Relaxed structures: amorphous Ge5Te52Se43

A learned potential made each cell by melting and quenching, and DFT then relaxed it at 0 K.

A cell of the glass, with its volume free (5 Ge, 43 Se and 52 Te atoms), relaxed in r2SCAN+rVV10:
100
Lattice="15.013 0 0 0 15.013 0 0 0 15.013" pbc="T T T"
Se 2.679 7.295 -0.001
Se 4.553 0.024 0.138
Se 9.149 3.066 0.091
Se 8.781 10.944 0.446
Se 13.796 13.425 0.358
Te 7.55 7.039 0.796
Te 5.023 10.48 0.834
Te 6.783 3.082 1.142
Te 11.322 7.562 1.072
Te 1.411 11.549 1.199
Te 13.107 9.57 1.265
Ge 3.1 1.479 1.365
Te 10.514 4.023 2.054
Te 5.024 13.97 2.45
Te 8.313 12.766 2.543
Se 4.226 3.044 2.74
Te 9.231 8.701 2.71
Ge 13.849 13.931 2.689
Te 5.444 7.241 2.761
Te 3.372 10.806 3.046
Se 2.123 14.973 2.955
Se 14.948 0.978 3.179
Se 14.313 6.234 3.272
Se 11.678 14.445 3.506
Te 14.388 8.731 3.671
Te 10.72 12.076 3.655
Se 14.855 12.052 3.67
Te 6.179 1.145 3.799
Se 9.766 2.23 3.754
Te 6.229 9.624 3.847
Se 2.644 6.02 4.076
Te 7.138 5.102 4.186
Se 12.153 5.851 4.241
Se 7.967 14.389 4.842
Te 9.074 7.048 5.002
Te 1.198 4.094 5.327
Se 8.491 3.176 5.506
Te 2.241 8.083 5.488
Te 12.357 1.96 5.559
Te 3.467 2.654 5.832
Te 6.285 12.645 5.925
Te 2.262 13.277 5.883
Se 10.948 9.403 6.095
Te 12.467 4.591 6.411
Te 14.935 1.389 6.508
Se 5.795 5.106 6.51
Te 8.667 10.517 6.751
Te 12.762 12.956 6.81
Te 4.472 14.393 7.113
Se 13.694 7.739 7.51
Se 4.58 10.521 7.559
Te 2.118 11.086 7.664
Te 3.209 6.935 7.906
Te 10.419 14.146 7.874
Te 6.748 6.928 8.019
Ge 12.079 9.37 8.24
Se 9.142 5.992 8.284
Se 3.456 2.717 8.532
Se 13.324 11.392 8.734
Se 9.527 11.902 8.688
Se 7.401 14.908 8.759
Te 14.569 1.899 9.249
Te 1.354 3.995 9.161
Se 1.882 8.226 9.631
Se 6.479 3.554 9.716
Se 12.079 5.317 9.672
Te 5.72 12.01 9.673
Te 14.471 6.824 9.764
Ge 8.656 4.494 10.037
Se 10.593 8.648 9.979
Se 9.977 2.521 10.079
Se 3.377 14.986 10.202
Ge 7.782 1.491 10.329
Se 5.928 9.717 10.743
Se 3.573 12.666 10.922
Te 14.846 13.769 11.191
Te 3.875 6.189 11.475
Te 13.473 9.768 11.729
Te 10.699 10.41 11.944
Te 11.289 5.932 11.961
Te 12.2 14.326 11.963
Se 8.512 5.547 12.184
Te 3.416 1.373 12.307
Te 5.885 4.384 12.426
Se 7.222 1.143 12.595
Se 14.98 11.571 12.642
Te 6.824 13.121 12.652
Te 12.038 3.378 12.927
Te 0.283 5.281 12.96
Te 7.151 10.33 13.08
Se 4.089 7.993 13.241
Te 0.839 1.167 13.374
Te 9.213 14.305 13.581
Se 0.604 7.582 13.967
Se 3.149 11.191 14.262
Se 10.57 12.064 14.426
Te 12.38 0.432 14.516
Se 13.495 4.475 14.679
Se 1.854 2.922 15.001
Se 5.679 5.215 14.983

A cell of the glass, with its volume free (5 Ge, 43 Se and 52 Te atoms), relaxed in r2SCAN+rVV10:
100
Lattice="14.9346 0 0 0 14.9346 0 0 0 14.9346" pbc="T T T"
Te 11.928 9.935 0.047
Se 3.263 4.375 0.114
Te 9.413 0.259 0.317
Te 7.346 2.921 0.315
Se 11.224 13.299 0.313
Te 2.529 13.748 0.617
Se 12.778 0.06 0.938
Se 6.056 6.549 0.956
Se 13.775 6.724 1.168
Te 14.719 4.253 1.371
Se 10.073 5.699 1.619
Te 14.824 10.288 1.638
Te 11.085 3.315 1.691
Ge 7.724 5.073 1.777
Se 10.309 8.903 1.778
Te 8.1 10.646 2.102
Te 5.63 1.842 2.229
Te 6.495 13.083 2.157
Te 4.048 10.731 2.507
Te 0.569 12.727 2.465
Te 2.297 8.561 2.704
Se 2.544 1.286 3.192
Te 0.001 1.407 3.33
Te 12.859 6.922 3.562
Se 3.292 5.113 3.687
Te 9.761 0.261 4.105
Se 11.783 2.929 4.059
Te 14.275 4.134 4.111
Se 7.327 4.906 4.117
Te 11.705 13.13 4.064
Te 7.208 2.332 4.446
Se 5.982 7.882 4.486
Ge 3.678 7.294 4.589
Te 10.256 10.328 4.572
Te 5.355 10.344 4.929
Te 3.242 14.462 5.039
Se 7.884 14.114 5.327
Te 0.183 7.406 5.358
Se 9.353 7.925 5.424
Se 1.309 11.375 5.378
Se 4.06 3.998 5.59
Te 14.236 9.977 6.085
Te 11.505 5.866 6.624
Te 12.533 12.991 6.712
Se 2.809 7.449 6.752
Te 14.505 0.057 6.876
Se 9.458 11.239 6.944
Te 4.095 0.988 7.22
Se 8.487 3.361 7.21
Te 2.142 4.545 7.2
Te 3.039 11.623 7.244
Ge 8.812 9.026 7.472
Se 12.871 3.881 7.601
Se 8.245 14.745 7.739
Te 10.128 1.418 7.79
Se 6.466 8.675 7.872
Se 1.897 1.947 8.047
Se 9.387 5.34 8.055
Te 12.318 8.511 8.467
Se 1.587 13.094 8.796
Se 13.457 0.813 9.046
Se 5.423 4.995 9.066
Se 6.029 12.13 9.093
Se 9.944 8.164 9.397
Se 12.673 10.691 9.779
Te 13.572 4.49 9.982
Te 6.046 9.752 10.141
Te 1.818 6.026 10.181
Se 7.083 2.732 10.652
Se 1.509 9.794 10.748
Se 9.715 12.871 10.654
Te 3.806 4.127 10.817
Te 13.585 13.779 10.846
Te 6.774 13.892 10.796
Te 4.148 0.141 10.934
Te 7.477 5.327 10.912
Te 11.204 3.379 11.011
Te 2.414 12.188 11.046
Ge 14.202 10.015 11.504
Te 10.7 0.13 11.573
Se 8.361 1.528 12.232
Se 13.577 7.812 12.237
Ge 0.681 6.614 12.484
Te 0.237 0.047 12.807
Te 9.032 11.3 12.774
Se 4.137 7.628 12.915
Se 10.568 9.291 12.867
Se 13.86 11.649 13.13
Te 11.266 4.82 13.347
Se 8.727 5.264 13.292
Te 5.221 11.497 13.299
Te 2.011 2.748 13.433
Se 14.675 4.602 13.361
Te 4.274 0.859 13.595
Te 5.222 5.242 13.622
Se 13.312 1.371 13.983
Se 2.171 7.661 14.103
Te 2.653 11.217 14.351
Te 6.936 9.709 14.587
Se 7.278 13.9 14.798

A cell of the glass, with its volume free (5 Ge, 43 Se and 52 Te atoms), relaxed in r2SCAN+rVV10:
100
Lattice="14.9641 0 0 0 14.9641 0 0 0 14.9641" pbc="T T T"
Te 12.142 8.823 0.117
Te 8.035 7.125 0.244
Te 11.141 6.003 0.511
Se 9.846 0.241 0.607
Te 4.413 14.246 0.683
Te 14.418 14.199 0.964
Se 13.54 5.242 1.247
Se 10.871 12.395 1.581
Se 0.6 8.143 1.726
Te 8.273 9.371 1.85
Se 4.43 7.158 1.886
Se 13.171 3.046 1.988
Te 7.329 5.057 2.016
Te 6.012 0.901 2.176
Te 1.678 1.151 2.213
Te 9.778 3.707 2.174
Te 8.638 13.681 2.194
Te 11.098 10.082 2.662
Se 1.485 4.707 2.822
Te 3.613 3.154 2.908
Ge 2.296 6.921 2.93
Se 2.617 11.044 2.859
Te 0.323 12.299 3.278
Se 13.174 14.902 3.371
Se 13.653 10.474 3.809
Te 3.933 12.849 4.046
Te 8.122 2.525 4.318
Se 6.048 10.266 4.288
Ge 0.173 0.87 4.394
Te 11.125 5.362 4.353
Te 7.413 8.058 4.483
Se 2.212 7.893 5.14
Se 14.656 3.058 5.232
Te 4.923 4.845 5.265
Te 10.233 0.471 5.69
Se 11.811 8.456 5.808
Te 12.112 13.414 6.121
Se 1.032 14.299 6.08
Se 6.015 0.571 6.215
Te 9.259 4.304 6.165
Te 7.876 13.563 6.188
Se 9.298 10.997 6.273
Te 1.163 5.979 6.386
Se 12.375 6.26 6.507
Se 3.645 12.03 6.468
Te 5.569 7.297 6.617
Te 6.099 11.148 6.72
Se 12.932 2.664 6.793
Se 13.501 9.722 6.863
Te 3.285 4.412 7.455
Se 1.847 0.658 7.838
Se 9.18 6.715 8.334
Se 2.086 8.685 8.368
Te 5.868 1.37 8.626
Te 9.853 11.043 8.715
Se 14.004 3.021 8.848
Te 11.881 13.063 8.812
Te 6.734 6.238 8.92
Se 8.089 2.573 8.951
Te 9.928 0.648 9.059
Te 12.943 8.972 9.255
Te 0.484 12.185 9.398
Te 14.891 0.701 9.504
Te 0.29 7.197 9.483
Te 2.794 10.689 9.838
Te 6.499 12.678 10.028
Se 1.671 4.213 10.287
Te 6.514 10.017 10.454
Te 9.681 7.665 10.717
Se 11.616 4.454 10.965
Se 3.769 7.236 11.252
Te 4.112 13.373 11.471
Se 10.906 11.149 11.73
Se 14.781 11.301 11.722
Se 5.133 3.624 11.807
Ge 3.152 4.971 11.856
Se 8.185 6.037 11.893
Te 10.189 0.246 11.966
Se 0.768 7.905 12.045
Se 12.713 14.624 12.234
Te 9.574 3.791 12.25
Te 13.14 7.978 12.338
Se 13.227 5.366 12.409
Ge 12.787 12.222 12.621
Se 6.87 0.662 12.765
Se 5.185 7.53 13.112
Te 7.704 9.871 13.118
Te 8.899 12.302 13.104
Se 14.778 2.709 13.176
Se 4.299 11.646 13.292
Te 1.041 13.979 13.362
Te 2.053 1.539 13.688
Se 6.032 4.232 13.917
Se 2.317 5.095 14.12
Te 7.467 2.098 14.608
Te 13.003 1.678 14.73
Ge 3.454 7.093 14.681
Te 1.771 9.113 14.665
Se 13.411 11.246 14.714
Te 6.315 12.25 14.95

A cell of the glass, with its volume free (5 Ge, 43 Se and 52 Te atoms), relaxed in r2SCAN+rVV10:
100
Lattice="15.0049 0 0 0 15.0049 0 0 0 15.0049" pbc="T T T"
Se 5.856 1.541 0.099
Se 11.468 12.832 0.108
Te 11.004 1.364 0.531
Te 14.993 5.698 0.506
Se 14.572 10.23 0.63
Se 0.75 3.326 0.78
Se 9.364 12.459 0.863
Se 5.748 5.601 0.985
Te 12.341 5.719 1.166
Se 2.727 12.745 1.174
Se 2.589 7.375 1.457
Se 4.866 7.858 1.476
Te 7.081 2.143 2.321
Se 9.001 6.478 2.256
Te 13.211 11.67 2.414
Te 9.264 0.549 2.633
Te 2.839 0.971 2.601
Te 11.72 9.338 2.632
Te 6.472 11.466 2.584
Te 13.831 0.623 2.693
Te 3.7 11.125 2.859
Se 1.936 3.321 2.953
Te 7.731 8.604 3.551
Ge 1.992 7.687 3.77
Se 0.887 9.794 3.807
Te 9.847 4.771 3.924
Te 0.969 14.489 4.06
Se 0.375 6.028 4.341
Se 11.371 13.395 4.257
Te 13.569 2.706 4.471
Te 5.473 14.941 4.486
Te 9.108 12.061 4.705
Te 5.337 6.046 4.991
Se 6.556 10.624 5.091
Se 7.814 3.906 5.241
Se 3.701 7.977 5.343
Se 12.296 8.89 5.347
Se 11.382 2.057 5.636
Ge 14.479 9.618 5.71
Te 7.967 14.43 5.703
Te 3.634 3.965 5.85
Te 8.941 7.578 5.933
Te 3.807 13.357 6.088
Se 14.571 11.874 6.427
Te 11.884 14.698 6.537
Ge 0.58 6.195 6.696
Se 11.811 5.466 7.278
Te 10.374 10.462 7.356
Se 7.814 9.228 7.48
Te 0.922 1.334 7.579
Te 8.293 4.919 7.626
Se 0.333 8.399 7.596
Se 13.988 4.689 7.669
Se 2.536 5.209 7.742
Se 12.691 11.865 7.907
Te 6.173 1.376 8.088
Te 3.303 14.983 8.272
Te 8.838 2.321 8.503
Te 11.618 7.466 8.979
Te 2.711 11.27 8.966
Te 3.406 8.523 9.164
Te 11.642 0.606 9.659
Te 0.748 2.781 9.93
Te 10.156 11.873 9.851
Te 5.113 3.078 10.015
Se 9.646 6.447 10.234
Te 6.588 11.929 10.162
Se 13.836 14.451 10.2
Se 5.581 8.669 10.311
Te 14.395 6.718 10.842
Se 4.098 12.032 10.906
Te 7.424 14.47 10.889
Te 11.992 3.022 11.051
Te 11.432 9.826 11.341
Te 9.281 2.796 11.79
Se 14.474 11.262 11.835
Se 0.785 1.09 11.862
Te 4.676 1.057 11.927
Te 8.88 8.662 11.882
Se 6.896 5.03 12.094
Se 1.583 6.332 12.127
Se 4.569 5.54 12.21
Ge 13.308 13.33 12.224
Se 11.012 13.516 12.65
Se 13.027 7.625 12.8
Te 2.172 8.754 12.928
Se 2.599 2.007 13.097
Te 5.039 8.632 13.105
Se 8.002 13.896 13.347
Te 11.467 5.577 13.539
Te 7.94 6.738 13.82
Se 5.867 10.81 13.945
Ge 0.301 11.753 14.029
Se 2.709 11.797 13.97
Se 14.464 13.972 14.262
Te 9.477 3.412 14.564
Te 3.942 4.606 14.562
Te 5.815 14.028 14.669
Te 8.882 9.882 14.777
Se 11.346 9.425 14.907

A cell of the glass, with its volume free (5 Ge, 43 Se and 52 Te atoms), relaxed in r2SCAN+rVV10:
100
Lattice="14.962 0 0 0 14.962 0 0 0 14.962" pbc="T T T"
Se 7.723 9.168 0.004
Se 11.47 7.164 0.384
Se 6.228 4.86 0.573
Te 10.03 14.621 0.942
Te 14.244 1.523 1.062
Te 1.808 4.749 1.328
Se 3.777 8.113 1.466
Se 8.332 12.767 1.622
Se 9.167 3.715 1.737
Se 6.388 1.039 1.79
Te 6.219 8.252 1.925
Se 11.18 10.583 1.874
Se 2.314 13.508 1.867
Te 3.025 10.856 1.961
Se 14.682 8.562 2.205
Te 13.238 14.273 2.188
Te 12.312 8.237 2.582
Se 0.312 12.648 2.855
Ge 8.15 1.997 3.046
Se 14.352 3.334 2.951
Te 3.559 2.557 3.394
Te 6.036 10.795 3.367
Se 9.721 0.256 3.485
Te 10.406 4.98 3.674
Se 8.49 10.329 4.106
Te 12.263 3.045 4.395
Te 5.453 13.925 4.375
Se 13.285 10.957 4.577
Te 5.374 4.218 4.718
Te 8.314 7.812 4.837
Se 1.713 5.507 5.049
Te 2.147 12.071 5.044
Se 3.465 0.651 5.059
Se 7.243 2.519 5.179
Te 0.715 7.9 5.266
Te 11.475 12.526 5.845
Te 14.232 0.569 5.885
Te 4.896 8.752 5.867
Se 0.057 10.757 6.099
Se 11.604 6.343 6.323
Te 14.825 4.556 6.54
Se 7.806 5.644 6.641
Te 10.56 8.63 6.572
Te 6.913 13.436 6.658
Te 9.135 0.19 6.785
Te 1.336 1.924 7.129
Te 3.672 10.908 7.126
Te 10.106 4.475 7.8
Se 1.429 8.028 7.782
Se 4.459 7.126 7.85
Se 12.925 12.758 7.862
Te 12.379 0.963 7.95
Te 4.085 3.771 8.086
Te 2.859 14.493 8.086
Te 5.113 1.19 8.391
Se 12.556 3.418 8.55
Te 6.855 6.778 8.72
Te 8.172 9.797 8.661
Te 8.551 2.108 8.801
Te 12.434 8.852 8.836
Te 0.508 5.918 8.953
Ge 11.733 11.273 9.383
Se 9.506 11.992 9.38
Se 6.058 10.716 9.775
Se 0.254 0.39 10.274
Se 0.061 11.42 10.286
Te 2.709 3.927 10.569
Te 10.22 7.109 10.798
Te 2.421 8.891 11.177
Se 3.33 13.014 11.201
Ge 0.968 13.371 11.316
Te 12.926 1.181 11.411
Te 4.299 1.725 11.415
Se 12.923 11.896 11.377
Se 9.009 14.738 11.48
Te 7.977 3.612 11.67
Te 4.782 7.674 11.846
Se 6.27 9.787 11.92
Se 12.669 4.932 12.231
Se 10.248 9.169 12.3
Se 14.005 8.164 12.372
Te 8.273 6.099 12.676
Se 10.118 2.385 12.837
Se 14.762 4.109 12.898
Te 6.762 14.665 12.934
Te 10.41 13.198 12.969
Te 1.105 9.569 13.534
Se 12.435 14.874 13.497
Ge 3.028 12.983 13.57
Ge 12.159 8.806 13.705
Se 0.725 13.512 13.704
Se 11.208 4.136 13.906
Te 3.611 2.232 14.077
Se 3.617 10.782 14.337
Te 0.443 6.19 14.366
Te 3.956 5.141 14.472
Te 7.268 11.685 14.531
Te 6.916 2.289 14.581
Se 4.439 14.472 14.725
Te 12.738 11.078 14.905

A cell of the glass, with its volume free (5 Ge, 43 Se and 52 Te atoms), relaxed in r2SCAN+rVV10:
100
Lattice="14.9659 0 0 0 14.9659 0 0 0 14.9659" pbc="T T T"
Te 3.317 3.065 0.027
Te 14.584 11.768 0.272
Te 9.574 1.968 0.353
Se 9.39 11.649 0.405
Se 10.904 7.176 0.685
Te 5.617 1.617 0.81
Te 0.293 6.619 0.816
Se 9.386 4.306 1.274
Te 4.077 9.377 1.341
Se 2.951 13.712 1.535
Se 14.82 0.711 1.787
Te 0.557 4.107 1.925
Ge 5.088 12.818 1.907
Se 13.939 9.899 1.98
Te 6.395 5.798 2.226
Se 10.94 0.721 2.832
Te 3.798 5.426 2.944
Se 6.785 14.172 2.988
Se 13.18 4.013 3.094
Ge 13.082 1.624 3.162
Te 2.741 8.008 3.349
Se 5.015 10.867 3.272
Se 12.9 13.196 3.375
Se 4.108 2.044 3.657
Se 7.96 2.891 3.678
Ge 14.278 11.335 3.856
Te 2.336 13.964 4.038
Te 13.727 7.34 4.105
Te 7.669 9.006 4.13
Te 10.424 9.327 4.477
Se 1.593 11.557 4.518
Se 9.706 12.355 4.693
Te 7.502 6.34 4.772
Te 11.071 6.665 4.846
Te 10.031 2.308 5.023
Te 6.074 1.589 5.061
Te 7.224 12.739 5.096
Se 13.645 1.433 5.49
Se 13.096 10.622 5.803
Te 13.287 13.86 5.895
Se 1.801 6.386 6.075
Te 14.864 8.696 6.239
Se 5.56 3.55 6.74
Te 4.081 7.022 6.884
Se 9.437 4.113 7.008
Te 4.005 9.858 7.002
Te 10.393 13.421 7.092
Te 2.241 14.943 7.215
Te 13.148 4.718 7.275
Se 9.434 7.137 7.633
Se 9.722 9.398 7.55
Te 4.463 13.472 7.778
Te 1.383 3.808 7.875
Ge 7.542 3.323 8.124
Se 8.002 12.557 8.341
Se 0.19 11.271 8.457
Se 7.633 1.002 8.564
Se 11.843 3.14 8.927
Te 0.04 13.866 8.896
Te 11.927 9.866 8.964
Se 5.387 9.841 9.135
Te 14.433 6.199 9.171
Te 6.868 7.085 9.201
Te 3.781 4.004 9.258
Te 10.08 0.495 9.525
Se 0.518 1.896 9.527
Se 1.507 10.086 10.014
Se 7.292 4.661 10.09
Te 12.18 7.45 10.214
Te 4.078 7.512 10.177
Se 12.445 13.574 10.224
Te 4.992 14.321 10.385
Te 9.214 12.038 10.525
Te 13.509 2.902 10.856
Se 2.901 5.315 11.283
Se 8.973 14.444 11.651
Se 7.328 10.855 11.844
Te 3.191 12.89 11.825
Te 0.096 9.291 11.982
Te 10.783 4.449 12.167
Te 2.637 2.118 12.494
Se 4.438 8.761 12.48
Se 12.877 12.995 12.481
Se 10.611 9.218 12.576
Te 8.397 2.566 12.789
Te 1.271 14.726 12.792
Se 7.662 6.829 13.234
Se 6.238 0.929 13.389
Te 14.13 5.876 13.375
Ge 8.726 10.141 13.689
Te 11.931 0.018 13.815
Te 5.851 5.171 13.958
Se 1.36 10.435 13.958
Te 3.666 6.993 14.085
Te 13.974 1.721 14.546
Te 7.882 13.644 14.503
Se 11.894 8.934 14.554
Se 5.709 12.337 14.611
Te 11.784 4.843 14.718
Se 7.517 8.498 14.918
